Relaxed surfaces of LiSnI3 (R-3)

Miller indices refer to the conventional cell with roughly a = 7.8 Å, c = 21.7 Å. A slab's termination, or an adsorbate's site, needn't be the most stable one. Unless it was free, the lattice is the bulk crystal's, which may come from another functional.

A (0001) slab (12 I, 4 Li and 4 Sn atoms), relaxed in r2SCAN with the first 8 atoms held:
20
Lattice="7.7574 0 0 -3.8787 6.7181 0 0 0 28.0397" pbc="T T F"
I -1.174 2.334 12.334
I 2.444 4.535 12.334
I -1.271 6.568 12.334
Li 0 0 13.783
Li 0 4.479 14.257
I 1.174 2.145 15.706
I -2.608 4.629 15.706
I 1.434 6.662 15.706
I 5.255 0.112 8.657
I 1.348 2.111 8.657
I 5.033 4.495 8.657
Li 0 0 10.044
Sn 0 4.479 10.274
Sn 3.879 2.239 10.431
Sn 3.879 2.239 17.609
Sn 0 0 17.765
Li 0 4.479 17.996
I -1.348 2.368 19.383
I 2.502 4.367 19.383
I -1.154 6.702 19.383

A (01-12) slab (18 I, 6 Li and 6 Sn atoms), relaxed in r2SCAN:
30
Lattice="7.7574 0 0 0 8.409 0 0 0 29.3818" pbc="T T F"
I 1.112 5.672 7.125
I 2.594 1.6 7.219
Sn 3.658 7.284 7.85
Li 0.217 2.689 8.391
I 5.387 4.399 8.845
I 6.356 0.439 8.925
Li 3.914 2.092 9.888
Sn 7.68 6.15 9.894
I 2.8 7.644 10.634
I 1.401 3.422 10.824
I 5.077 1.995 12.794
I 6.406 6.275 12.96
Sn 7.722 3.5 13.695
Li 3.98 7.617 13.864
I 1.469 0.793 14.599
I 2.409 5.29 14.782
Li 7.656 6.876 15.518
Sn 3.914 2.583 15.687
I 5.23 8.217 16.421
I 6.559 4.088 16.588
I 2.477 2.662 18.558
I 1.079 6.848 18.748
Li 7.722 3.992 19.494
Sn 3.956 8.343 19.488
I 6.249 1.685 20.537
I 5.28 5.645 20.456
Li 3.662 3.394 20.99
Sn 0.22 7.209 21.531
I 1.285 4.483 22.163
I 2.766 0.411 22.257
